Relaxed point defects in Pa4Cu2O11 (C2/c)

Each is one defect in a periodic cell, named by the atoms that it adds and removes. Nearby atoms may have rearranged, and its site needn't be the most stable one. Unless it was free, the lattice is the bulk crystal's, which may come from another functional.

N in place of one O atom (Cu32NO175Pa64, charge -1), relaxed in r2SCAN:
272
Lattice="-7.5011 0 -13.2671 -11.9616 13.6546 -0.0022 11.9616 13.6546 0.0022" pbc="T T T"
Pa -10.492 5.123 -13.257
Pa -4.516 8.525 -13.259
Cu -1.522 10.213 -13.252
Pa -10.49 11.94 -13.261
Cu -4.494 11.948 -13.251
Cu -7.5 13.635 -13.257
Cu -10.469 15.357 -13.254
Cu -13.475 17.057 -13.26
Cu -10.478 22.186 -13.263
Cu -7.502 27.294 -13.256
Cu -4.494 5.113 -13.248
Cu -7.5 6.807 -13.246
Cu -10.474 8.533 -13.244
Cu -13.478 10.217 -13.243
Cu 1.489 15.362 -13.249
O -4.687 3.653 -12.123
O -10.667 7.077 -12.116
O -6.183 7.475 -12.119
O -4.689 10.487 -12.13
O -12.153 10.882 -12.121
O -0.204 10.882 -12.127
O -10.668 13.899 -12.128
O 1.291 13.899 -12.131
O -18.145 14.311 -12.134
O -6.182 14.299 -12.127
O -4.709 17.313 -12.149
O -12.152 17.719 -12.137
O -0.209 17.731 -12.135
O -10.663 20.728 -12.135
O -6.216 21.142 -12.094
O -4.691 24.109 -12.146
O -8.971 4.417 -12.017
O -2.994 7.823 -12.021
O -8.971 11.242 -12.018
O 2.981 11.235 -12.031
O -14.951 14.659 -12.023
O -2.991 14.656 -12.029
O -8.971 18.068 -12.022
O -2.945 21.507 -11.987
O -6.606 25.664 -10.157
O -6.6 5.18 -10.14
O -12.568 8.598 -10.085
O -0.622 8.59 -10.119
O -6.601 12.007 -10.133
O -12.587 15.417 -10.136
O -0.619 15.423 -10.128
O -6.613 18.826 -10.113
O -7.085 2.62 -9.984
O -1.117 6.029 -9.995
O -7.086 9.448 -9.983
O -14.595 10.241 -9.957
Pa 3.346 11.018 -9.954
O -13.069 12.862 -9.987
O -1.113 12.86 -9.994
Pa 5.455 14.207 -9.951
Pa -2.637 14.439 -9.956
O -7.103 16.267 -9.995
O -2.638 17.067 -9.964
Pa -12.491 17.62 -9.958
Pa -4.748 17.63 -9.969
Pa -0.531 17.629 -9.953
O -1.099 19.686 -9.979
Pa -2.638 21.27 -9.953
O -7.094 23.109 -9.988
Pa -4.751 24.443 -9.979
O -2.639 3.409 -9.944
Pa -4.75 3.966 -9.936
Pa -8.613 4.194 -9.94
O -4.164 6.033 -9.898
O -8.612 6.819 -9.93
Pa -10.722 7.379 -9.928
Pa -6.505 7.381 -9.935
Pa -2.637 7.603 -9.943
O -10.125 9.442 -9.902
O 1.817 9.446 -9.907
O -2.637 10.237 -9.947
Pa -12.49 10.796 -9.941
Pa -4.746 10.798 -9.944
Pa -0.528 10.796 -9.948
Pa -8.614 11.02 -9.939
O -16.127 12.86 -9.924
O -4.16 12.861 -9.908
O -8.618 13.649 -9.94
O 3.344 13.651 -9.947
Pa -10.729 14.207 -9.944
Pa -6.508 14.21 -9.949
Pa 1.236 14.21 -9.947
Pa -14.601 14.429 -9.947
O -10.151 16.272 -9.912
O 1.827 16.269 -9.904
Pa -8.623 17.846 -9.945
O -4.179 19.689 -9.922
O -8.625 20.474 -9.932
Pa -10.723 21.035 -9.948
Pa -6.505 21.037 -9.946
O -4.651 1.762 -9.755
O -4.65 8.594 -9.764
O -10.631 12.005 -9.76
O 1.328 12.005 -9.773
O -4.654 15.424 -9.782
O -10.639 18.831 -9.766
O 1.333 18.829 -9.762
O -4.656 22.252 -9.744
O -8.253 4.422 -7.869
O -2.283 7.824 -7.866
O -8.252 11.248 -7.865
O 3.701 11.245 -7.877
O -14.241 14.656 -7.87
O -2.282 14.658 -7.878
O -8.269 18.058 -7.866
O -2.292 21.487 -7.872
O -5.078 4.08 -7.758
O -6.547 7.084 -7.752
O 0.906 7.47 -7.761
O -12.538 10.502 -7.757
O -0.585 10.487 -7.763
O -5.069 10.899 -7.764
O -6.547 13.905 -7.76
O 5.398 13.899 -7.769
O -11.051 14.321 -7.763
O 0.907 14.293 -7.767
O -12.544 17.316 -7.77
O -0.589 17.311 -7.769
O -5.073 17.711 -7.781
O -6.556 20.731 -7.754
O -5.079 24.552 -7.789
O 0.921 21.138 -7.749
Cu -3.755 17.045 -6.652
Cu -0.791 18.774 -6.652
Cu -3.766 23.879 -6.657
Cu -3.753 3.445 -6.618
Pa -6.752 5.133 -6.604
Cu -0.777 5.119 -6.642
Cu -9.726 6.846 -6.602
Cu -6.722 8.537 -6.613
Pa -0.763 8.529 -6.628
Cu -3.754 10.239 -6.629
Cu -0.781 11.946 -6.64
Pa 5.223 11.941 -6.636
Cu -12.703 11.952 -6.617
Pa -6.738 11.953 -6.618
Cu 2.226 13.626 -6.638
Cu -9.728 13.682 -6.624
Pa -12.728 15.367 -6.627
Cu -6.721 15.36 -6.624
Pa -0.762 15.358 -6.633
Cu 5.199 15.359 -6.648
Pa -6.738 18.766 -6.642
Cu -9.736 20.454 -6.637
Cu -6.72 22.186 -6.618
Pa -0.769 22.19 -6.636
O -2.433 2.769 -5.495
O -8.4 6.183 -5.481
O -0.951 6.57 -5.5
O -2.435 9.583 -5.495
O -6.914 10.001 -5.495
O 5.041 9.99 -5.494
O -8.408 13.017 -5.499
O 3.546 12.98 -5.498
O -12.903 13.412 -5.498
O -0.953 13.399 -5.504
O -2.441 16.407 -5.501
O -6.918 16.816 -5.497
O 5.03 16.808 -5.506
O -8.412 19.813 -5.499
O -0.975 20.233 -5.524
O -2.449 23.243 -5.508
O -5.201 5.827 -5.395
O 0.755 9.235 -5.391
O 6.732 12.647 -5.389
O -5.206 12.66 -5.392
O -11.205 16.07 -5.388
O 0.761 16.059 -5.411
O -5.226 19.466 -5.394
O 0.731 22.903 -5.386
O -2.849 5.058 -3.488
O -8.83 8.503 -3.486
O 3.127 8.467 -3.494
O -2.845 11.886 -3.494
O -8.826 15.299 -3.473
O 3.126 15.28 -3.509
O -2.848 18.715 -3.487
O -2.865 25.548 -3.489
O 2.645 11.021 -3.351
O 2.659 17.819 -3.359
O -9.324 17.859 -3.356
O 1.078 20.512 -3.374
O -3.367 21.281 -3.374
Pa -2.764 2.855 -3.308
O -0.405 4.208 -3.268
Pa -4.869 6.047 -3.313
Pa -0.996 6.267 -3.31
Pa 3.223 6.264 -3.314
O 1.113 6.827 -3.313
O -6.373 7.626 -3.288
O -3.335 7.619 -3.35
Pa 1.113 9.456 -3.313
Pa -6.978 9.685 -3.301
Pa -2.76 9.681 -3.311
Pa 4.983 9.679 -3.309
O 7.086 10.245 -3.311
O -4.858 10.252 -3.305
O -0.407 11.031 -3.273
O -9.333 11.057 -3.35
Pa -4.86 12.872 -3.313
Pa 7.086 12.878 -3.309
Pa -12.96 13.095 -3.312
Pa -8.744 13.093 -3.312
Pa -0.992 13.097 -3.314
Pa 3.223 13.09 -3.313
O 1.113 13.637 -3.317
O -10.852 13.668 -3.31
O -3.331 14.447 -3.347
O 5.562 14.442 -3.277
O 8.615 14.448 -3.348
O -6.372 14.457 -3.271
Pa -10.849 16.282 -3.31
Pa 1.127 16.298 -3.327
Pa -6.967 16.51 -3.309
Pa -2.748 16.512 -3.319
Pa 4.972 16.515 -3.32
O -4.859 17.072 -3.312
O 7.1 17.054 -3.313
O -0.406 17.86 -3.294
Pa -4.866 19.698 -3.317
Pa -0.986 19.929 -3.331
Pa 3.226 19.938 -3.263
O -6.4 21.269 -3.28
Pa 1.105 23.101 -3.303
Pa -2.766 23.342 -3.325
O -0.433 24.696 -3.285
O -6.878 11.899 -3.155
O -0.891 15.302 -3.156
O 5.103 18.701 -3.165
O -0.907 1.647 -3.133
O -0.901 8.472 -3.137
O 5.076 11.882 -3.116
O -6.882 18.71 -3.123
O -0.931 22.131 -3.127
O 1.423 22.911 -1.259
O -4.5 5.828 -1.233
O 1.47 9.23 -1.234
O -4.503 12.649 -1.234
O 7.444 12.653 -1.23
O 1.462 16.035 -1.245
O -10.491 16.069 -1.233
O -4.501 19.483 -1.239
O -2.802 3.164 -1.117
O -1.315 6.169 -1.127
O 3.172 6.566 -1.122
O -7.279 9.595 -1.142
O 4.661 9.57 -1.126
O -2.796 9.983 -1.121
O -1.318 12.992 -1.13
O 10.64 12.996 -1.125
O -8.786 13.391 -1.119
O 3.175 13.4 -1.125
O -7.295 16.409 -1.127
O 4.66 16.409 -1.14
O -2.791 16.807 -1.13
O -1.306 19.81 -1.141
N 3.148 20.248 -1.141
O -2.817 23.642 -1.133
Cu -8.958 11.908 -0.014
Pa 8.965 11.942 0
Pa -8.968 15.353 -0.001
Pa 2.986 15.365 -0.001
Cu 5.972 17.095 -0.014
Pa -2.975 18.775 -0.009
Cu 2.971 18.786 -0.038
Cu 0.026 20.455 -0.011
Pa 2.989 22.118 -0.038

N in place of one O atom (Cu32NO175Pa64, charge +1), relaxed in r2SCAN:
272
Lattice="-7.5011 0 -13.2671 -11.9616 13.6546 -0.0022 11.9616 13.6546 0.0022" pbc="T T T"
Cu -7.495 0.007 -13.252
Pa -4.503 8.53 -13.257
Cu -16.517 11.967 -13.257
Pa -10.449 11.958 -13.259
Pa -16.471 15.38 -13.261
Cu -13.425 17.08 -13.266
Cu -4.497 5.121 -13.23
Cu -7.477 6.838 -13.236
Cu -10.46 8.535 -13.244
Cu -1.512 10.23 -13.248
Cu -13.42 10.293 -13.213
Cu -4.527 11.892 -13.241
Cu -7.48 13.636 -13.233
Cu -10.458 15.368 -13.243
Cu 1.491 15.361 -13.242
Cu -1.494 17.039 -13.234
Cu -4.701 18.639 -13.247
O -12.088 17.741 -12.153
O -10.609 20.733 -12.158
O -6.198 21.201 -12.153
O -4.691 3.665 -12.105
O -10.638 7.073 -12.123
O -6.16 7.482 -12.1
O -4.701 10.459 -12.091
O -12.094 10.934 -12.1
O -0.192 10.893 -12.121
O -10.632 13.909 -12.118
O 1.297 13.903 -12.121
O -18.139 14.324 -12.118
O -6.168 14.287 -12.092
O -4.695 17.205 -12.086
O -0.167 17.713 -12.127
O -3.098 21.5 -12.096
O -4.715 24.152 -12.142
O -8.967 4.429 -12.009
O -2.986 7.835 -12.011
O -8.937 11.261 -12
O 2.988 11.257 -12.025
O -3.036 14.617 -12.006
O -14.965 14.659 -12.022
O -8.925 18.084 -12.03
O -12.565 8.604 -10.203
O -12.563 15.427 -10.151
O -6.579 18.839 -10.172
O -6.593 5.185 -10.08
O -0.598 8.593 -10.131
O -0.613 15.42 -10.133
O -6.588 25.676 -10.103
O -7.086 2.628 -9.958
O -1.09 6.032 -10.003
O -7.079 9.446 -9.964
O -14.584 10.239 -9.993
Pa 3.361 11.027 -9.95
O -6.59 12.006 -10.047
O -13.06 12.868 -9.971
O -1.101 12.856 -9.971
O -7.06 16.284 -9.954
O -2.628 17.059 -9.953
Pa -12.464 17.63 -9.975
Pa -0.519 17.627 -9.951
O -1.105 19.693 -10.027
O -8.593 20.484 -9.951
Pa -10.699 21.041 -9.958
Pa -6.484 21.046 -9.983
Pa -2.632 21.275 -10.029
O -7.064 23.115 -10.001
Pa -4.735 24.45 -9.952
Pa -4.73 3.974 -9.913
Pa -8.614 4.202 -9.93
O -4.143 6.031 -9.894
O -8.61 6.83 -9.935
Pa -10.722 7.388 -9.941
Pa -6.499 7.386 -9.917
Pa -2.617 7.607 -9.939
O 1.843 9.445 -9.91
O -10.137 9.454 -9.881
O -2.622 10.227 -9.924
Pa -12.473 10.804 -9.938
Pa -4.734 10.786 -9.907
Pa -0.513 10.796 -9.937
Pa -8.609 11.022 -9.92
O -16.101 12.86 -9.907
O -4.15 12.851 -9.883
O -8.597 13.663 -9.918
O 3.354 13.659 -9.939
Pa -10.707 14.221 -9.933
Pa -6.486 14.212 -9.899
Pa 1.244 14.212 -9.937
Pa 5.463 14.222 -9.927
Pa -14.585 14.44 -9.946
Pa -2.63 14.431 -9.934
O -10.118 16.284 -9.913
O 1.825 16.281 -9.901
O -14.58 17.07 -9.949
Pa -4.733 17.615 -9.915
Pa -8.59 17.859 -9.943
O -4.14 19.682 -9.948
O 1.342 12.007 -9.757
O -10.606 18.843 -9.768
O -4.639 1.772 -9.735
O -4.639 8.585 -9.715
O -10.616 12.019 -9.741
O -4.635 15.414 -9.65
O 1.333 18.84 -9.739
O -4.634 22.251 -9.714
O -2.253 7.819 -7.864
O 3.707 11.249 -7.868
O -14.221 14.685 -7.87
O -2.256 14.653 -7.858
O -8.233 18.098 -7.868
O -2.23 21.521 -7.948
O -8.292 4.443 -7.841
O 0.926 7.489 -7.768
O -12.529 10.507 -7.753
O -8.278 11.227 -7.835
O -11.041 14.335 -7.754
O 0.918 14.313 -7.758
O -12.513 17.332 -7.775
O -0.577 17.316 -7.763
O -6.555 20.732 -7.782
O 0.925 21.142 -7.75
O -5.066 24.548 -7.768
O -5.085 4.085 -7.732
O -6.569 7.089 -7.721
O -0.556 10.488 -7.746
O -5.078 10.869 -7.725
O -6.558 13.898 -7.715
O 5.408 13.925 -7.738
O -5.056 17.764 -7.74
Cu -0.811 18.774 -6.651
Cu -6.755 22.194 -6.659
Cu -3.758 3.448 -6.601
Pa -6.775 5.132 -6.6
Cu -0.731 5.124 -6.626
Cu -9.729 6.862 -6.58
Cu 2.24 6.856 -6.615
Cu -6.765 8.53 -6.571
Pa -0.744 8.53 -6.619
Cu -3.758 10.211 -6.601
Pa -6.756 11.927 -6.605
Cu -0.737 11.945 -6.616
Pa 5.227 11.949 -6.633
Cu -12.698 11.962 -6.616
Cu -9.73 13.685 -6.606
Cu 2.238 13.681 -6.614
Pa -12.713 15.39 -6.626
Cu -6.729 15.364 -6.594
Pa -0.75 15.365 -6.62
Cu 5.222 15.374 -6.589
Cu -3.741 17.105 -6.604
Pa -6.733 18.803 -6.611
Pa -0.761 22.197 -6.642
Cu -3.755 23.87 -6.641
O -2.425 2.803 -5.482
O -0.935 6.57 -5.487
O -2.424 9.575 -5.483
O 5.032 9.984 -5.503
O -8.412 13.02 -5.476
O 3.562 13.026 -5.489
O -12.901 13.426 -5.497
O -0.943 13.403 -5.495
O -2.424 16.43 -5.484
O -6.918 16.834 -5.484
O 5.004 16.834 -5.458
O -8.407 19.854 -5.479
O -1.024 20.231 -5.532
O -2.435 23.232 -5.497
O -8.414 6.243 -5.411
O 0.779 9.219 -5.374
O -6.983 9.979 -5.437
O 6.742 12.643 -5.388
O 0.784 16.024 -5.376
O -11.188 16.072 -5.379
O -5.209 19.49 -5.363
O -5.275 5.781 -5.321
O -5.247 12.609 -5.349
O 0.732 22.873 -5.349
O 3.136 8.469 -3.452
O -2.85 11.883 -3.456
O 1.105 20.535 -3.546
O -2.862 25.551 -3.478
O -2.863 5.08 -3.377
O -9.294 10.988 -3.432
O 2.651 11.023 -3.363
O -3.342 14.442 -3.356
O 8.627 14.463 -3.356
O -8.836 15.3 -3.441
O 2.649 17.833 -3.421
O -9.317 17.864 -3.352
O -2.848 18.705 -3.408
Pa -1.007 19.928 -3.359
O -3.318 21.262 -3.384
Pa -2.761 2.874 -3.302
O -4.883 3.457 -3.301
O -0.416 4.213 -3.286
Pa -4.908 6.055 -3.251
Pa -0.992 6.274 -3.298
Pa 3.227 6.27 -3.293
O 1.116 6.837 -3.291
O -6.429 7.636 -3.319
O -3.38 7.635 -3.336
Pa 1.114 9.452 -3.296
Pa -2.776 9.679 -3.3
Pa 4.99 9.687 -3.31
O -4.882 10.264 -3.277
O -0.398 11.035 -3.276
Pa -4.875 12.867 -3.278
Pa 7.095 12.892 -3.311
Pa -12.97 13.113 -3.315
Pa -8.75 13.091 -3.303
Pa -0.992 13.091 -3.315
Pa 3.22 13.082 -3.312
O -10.854 13.645 -3.311
O 1.114 13.659 -3.341
O -6.391 14.452 -3.283
O 5.593 14.474 -3.295
O 3.136 15.288 -3.307
Pa -10.847 16.296 -3.3
Pa 1.107 16.276 -3.294
Pa -6.975 16.513 -3.298
Pa -2.764 16.499 -3.304
Pa 4.98 16.535 -3.263
O -4.866 17.07 -3.296
O -0.389 17.872 -3.341
Pa -4.863 19.708 -3.286
O -6.382 21.279 -3.254
Pa 1.081 23.129 -3.258
Pa -2.757 23.342 -3.316
O -4.865 23.889 -3.323
O -0.439 24.69 -3.301
Pa -6.997 9.699 -3.239
Pa 3.145 19.899 -3.223
O -0.901 1.659 -3.123
O -0.912 8.473 -3.129
O 5.086 11.895 -3.125
O -0.905 15.3 -3.113
O -6.876 18.719 -3.112
O -6.9 11.901 -3.04
O -0.907 22.124 -3.044
O 5.037 18.735 -2.916
O -8.858 8.457 -2.847
O -4.521 5.874 -1.181
O 1.467 9.242 -1.219
O -4.487 12.675 -1.209
O 7.453 12.671 -1.23
O -10.498 16.094 -1.22
O 1.434 16.084 -1.205
O -4.453 19.516 -1.212
O -1.098 19.767 -1.158
O 1.283 23.068 -1.157
O -2.797 3.154 -1.118
O -1.286 6.187 -1.112
O 3.18 6.566 -1.107
O 4.667 9.593 -1.123
O -7.222 9.662 -1.07
O -2.789 9.99 -1.11
O -1.281 13 -1.127
O 10.653 13.007 -1.128
O 3.147 13.328 -1.12
O -8.819 13.414 -1.124
O -7.27 16.426 -1.11
O 4.679 16.385 -1.081
O -2.773 16.816 -1.116
O -2.837 23.654 -1.138
N 2.504 20.07 -1.025
Cu 0.629 20.203 -0.419
Pa 2.929 22.256 -0.116
Pa -2.969 5.127 -0.003
Pa 8.971 11.955 0.003
Pa 2.979 15.299 -0.024
Pa -2.897 18.798 -0.029
Cu -3.015 22.195 -0.019

N in place of one O atom (Cu32NO175Pa64, atomic moments summing to 0.9 μB), loosely relaxed in r2SCAN:
272
Lattice="-7.5011 0 -13.2671 -11.9616 13.6546 -0.0022 11.9616 13.6546 0.0022" pbc="T T T"
Pa -10.479 5.121 -13.251
Cu -16.52 11.958 -13.258
Pa -10.459 11.951 -13.256
Pa 1.464 11.951 -13.258
Pa -16.475 15.375 -13.257
Cu -4.502 5.121 -13.229
Cu -7.495 6.807 -13.234
Cu -10.464 8.533 -13.24
Pa -4.521 8.525 -13.249
Cu -1.524 10.218 -13.241
Cu -13.427 10.284 -13.211
Cu -4.536 11.893 -13.237
Cu -7.491 13.632 -13.231
Cu -10.471 15.357 -13.234
Cu 1.487 15.362 -13.24
Cu -1.507 17.035 -13.23
Cu -4.724 18.643 -13.236
Cu -7.497 27.292 -13.244
O -12.085 17.745 -12.155
O -10.608 20.721 -12.16
O -4.695 3.663 -12.103
O -10.646 7.073 -12.115
O -6.179 7.47 -12.1
O -4.711 10.457 -12.09
O -12.103 10.927 -12.094
O -0.202 10.891 -12.118
O -10.647 13.898 -12.111
O 1.293 13.903 -12.118
O -18.143 14.317 -12.115
O -6.178 14.288 -12.091
O -4.699 17.2 -12.081
O -0.181 17.71 -12.119
O -6.195 21.206 -12.119
O -3.097 21.489 -12.084
O -4.718 24.141 -12.141
O -8.962 4.418 -12.005
O -2.994 7.827 -12.014
O 2.982 11.246 -12.02
O -8.949 11.251 -11.996
O -3.04 14.614 -12.001
O -14.968 14.652 -12.019
O -8.959 18.101 -12.029
O -12.572 8.6 -10.185
O -6.586 18.84 -10.18
O -6.597 5.181 -10.078
O -0.602 8.592 -10.131
O -6.596 12.005 -10.058
O -12.572 15.425 -10.147
O -0.62 15.417 -10.13
O -6.597 25.672 -10.113
O -7.091 2.622 -9.96
O -1.09 6.034 -10.019
O -7.084 9.445 -9.962
O -14.591 10.24 -9.988
O -13.066 12.865 -9.968
O -1.108 12.854 -9.97
O -7.073 16.281 -9.958
O -14.584 17.07 -9.953
Pa -12.465 17.628 -9.978
O -1.112 19.688 -10.017
Pa -10.702 21.036 -9.956
Pa -6.483 21.044 -9.961
Pa -2.638 21.272 -10.019
O -7.071 23.113 -9.983
Pa -4.742 24.449 -9.954
Pa -4.735 3.971 -9.911
Pa -8.617 4.197 -9.925
O -4.144 6.029 -9.89
O -8.615 6.825 -9.928
Pa -10.727 7.387 -9.932
Pa -6.507 7.383 -9.913
Pa -2.62 7.605 -9.943
O 1.842 9.44 -9.909
O -10.141 9.451 -9.876
O -2.628 10.226 -9.926
Pa -12.479 10.8 -9.929
Pa -4.743 10.786 -9.907
Pa -0.52 10.793 -9.934
Pa -8.616 11.022 -9.918
Pa 3.355 11.023 -9.945
O -16.111 12.861 -9.905
O -4.155 12.85 -9.879
O -8.606 13.66 -9.916
O 3.348 13.656 -9.934
Pa -10.716 14.218 -9.93
Pa -6.497 14.211 -9.898
Pa 1.237 14.21 -9.933
Pa 5.458 14.217 -9.927
Pa -14.59 14.436 -9.943
Pa -2.637 14.431 -9.93
O -10.127 16.286 -9.924
O 1.821 16.276 -9.893
O -2.635 17.056 -9.944
Pa -4.742 17.615 -9.917
Pa -0.527 17.623 -9.945
Pa -8.598 17.864 -9.947
O -4.152 19.683 -9.931
O -8.596 20.48 -9.944
O 1.335 12.003 -9.759
O 1.327 18.836 -9.753
O -4.644 1.77 -9.735
O -4.643 8.583 -9.731
O -10.624 12.016 -9.728
O -4.644 15.411 -9.651
O -10.614 18.842 -9.722
O -4.637 22.253 -9.703
O -2.259 7.815 -7.869
O 3.703 11.249 -7.865
O -14.231 14.673 -7.867
O -2.266 14.653 -7.855
O -8.225 18.096 -7.874
O -2.246 21.513 -7.939
O -8.299 4.429 -7.841
O 0.922 7.496 -7.766
O -8.281 11.227 -7.836
O -11.045 14.341 -7.75
O 0.912 14.311 -7.755
O -12.535 17.323 -7.781
O -0.579 17.315 -7.757
O -6.544 20.736 -7.76
O -5.07 24.556 -7.768
O -5.089 4.086 -7.731
O -6.568 7.085 -7.722
O -12.538 10.501 -7.746
O -0.564 10.486 -7.745
O -5.082 10.871 -7.727
O -6.564 13.895 -7.714
O 5.408 13.922 -7.738
O -5.062 17.759 -7.74
O 0.915 21.135 -7.744
Cu -3.763 3.444 -6.599
Pa -6.785 5.131 -6.599
Cu -0.774 5.123 -6.648
Cu 2.237 6.855 -6.616
Cu -6.765 8.528 -6.572
Pa -0.751 8.527 -6.62
Cu -3.764 10.209 -6.602
Pa -6.761 11.924 -6.602
Cu -0.743 11.944 -6.612
Cu -12.703 11.959 -6.61
Pa 5.224 11.95 -6.629
Cu -9.734 13.686 -6.604
Cu 2.234 13.679 -6.609
Pa -12.723 15.385 -6.625
Cu -6.735 15.361 -6.592
Pa -0.758 15.363 -6.618
Cu 5.221 15.373 -6.589
Cu -3.745 17.107 -6.601
Pa -6.732 18.798 -6.606
Cu -0.819 18.772 -6.643
Cu 2.228 20.508 -6.576
Cu -6.721 22.195 -6.623
Pa -0.772 22.189 -6.64
Cu -3.762 23.873 -6.638
O -2.434 2.787 -5.478
O -0.95 6.566 -5.494
O -2.432 9.565 -5.483
O 5.036 9.995 -5.487
O -8.418 13.015 -5.474
O 3.557 13.02 -5.482
O -12.908 13.424 -5.492
O -0.953 13.403 -5.491
O -2.427 16.439 -5.474
O -6.929 16.831 -5.48
O 5.001 16.832 -5.454
O -8.411 19.845 -5.478
O -1.048 20.23 -5.523
O -2.444 23.232 -5.493
O -8.416 6.226 -5.412
O 0.768 9.226 -5.373
O -6.987 9.978 -5.437
O 6.737 12.644 -5.38
O 0.779 16.012 -5.375
O -11.205 16.078 -5.374
O -5.284 5.783 -5.321
O -5.25 12.613 -5.349
O -5.208 19.472 -5.346
O 0.716 22.869 -5.343
O 3.124 8.468 -3.463
O -2.854 11.878 -3.462
O 1.088 20.537 -3.536
O -2.872 25.549 -3.475
O -2.872 5.073 -3.435
O -9.31 10.991 -3.423
O 2.645 11.019 -3.358
O -3.343 14.436 -3.354
O -8.843 15.297 -3.444
O 2.641 17.829 -3.411
O -9.329 17.861 -3.355
O -0.398 17.865 -3.373
Pa -1.008 19.927 -3.35
O -3.338 21.261 -3.397
Pa -2.77 2.873 -3.299
O -0.428 4.205 -3.272
Pa -4.913 6.045 -3.253
Pa -1.005 6.267 -3.303
Pa 3.216 6.269 -3.296
O 1.105 6.83 -3.293
O -6.428 7.629 -3.31
O -3.383 7.627 -3.326
Pa 1.106 9.451 -3.297
Pa -2.781 9.675 -3.3
Pa 4.978 9.687 -3.301
O 7.085 10.233 -3.307
O -4.885 10.262 -3.279
O -0.404 11.031 -3.269
Pa -4.877 12.863 -3.278
Pa 7.087 12.891 -3.302
Pa -12.977 13.106 -3.31
Pa -8.759 13.086 -3.302
Pa -0.999 13.089 -3.309
Pa 3.213 13.081 -3.304
O -10.864 13.647 -3.305
O 1.108 13.653 -3.337
O -6.395 14.448 -3.275
O 5.583 14.47 -3.289
O 8.616 14.462 -3.349
O 3.128 15.284 -3.315
Pa -10.855 16.291 -3.296
Pa 1.102 16.274 -3.293
Pa -6.979 16.507 -3.297
Pa -2.769 16.493 -3.295
Pa 4.969 16.532 -3.263
O -4.871 17.07 -3.314
O 7.07 17.104 -3.287
O -2.856 18.708 -3.259
Pa -4.881 19.707 -3.268
Pa 1.071 23.12 -3.253
Pa -2.77 23.339 -3.313
O -0.45 24.687 -3.296
Pa -7 9.693 -3.24
Pa 3.14 19.899 -3.219
O -6.4 21.277 -3.249
O -0.91 1.654 -3.116
O -0.917 8.467 -3.134
O 5.079 11.894 -3.109
O -0.909 15.298 -3.095
O -6.891 18.714 -3.098
O -6.906 11.898 -3.045
O -0.925 22.122 -3.027
O -8.863 8.458 -2.879
O 5.032 18.728 -2.915
O -4.514 5.86 -1.185
O 1.458 9.239 -1.218
O -4.496 12.668 -1.209
O 7.445 12.673 -1.221
O -10.501 16.091 -1.218
O 1.426 16.086 -1.205
O -4.509 19.541 -1.187
O -1.08 19.753 -1.154
O 1.282 23.049 -1.155
O -2.803 3.16 -1.115
O -1.307 6.168 -1.117
O 3.166 6.568 -1.108
O -7.228 9.649 -1.072
O 4.653 9.583 -1.117
O -2.794 9.986 -1.111
O -1.291 12.991 -1.124
O 10.647 12.993 -1.124
O 3.141 13.331 -1.115
O -8.823 13.41 -1.121
O -7.273 16.418 -1.108
O 4.67 16.38 -1.083
O -2.788 16.798 -1.109
O -2.846 23.653 -1.133
N 2.515 20.082 -1.03
Cu 0.627 20.183 -0.372
Pa -2.908 18.799 -0.063
Pa 2.926 22.236 -0.11
Pa 2.97 15.304 -0.02
Cu -5.925 17.08 0
Cu -3.017 22.191 -0.013
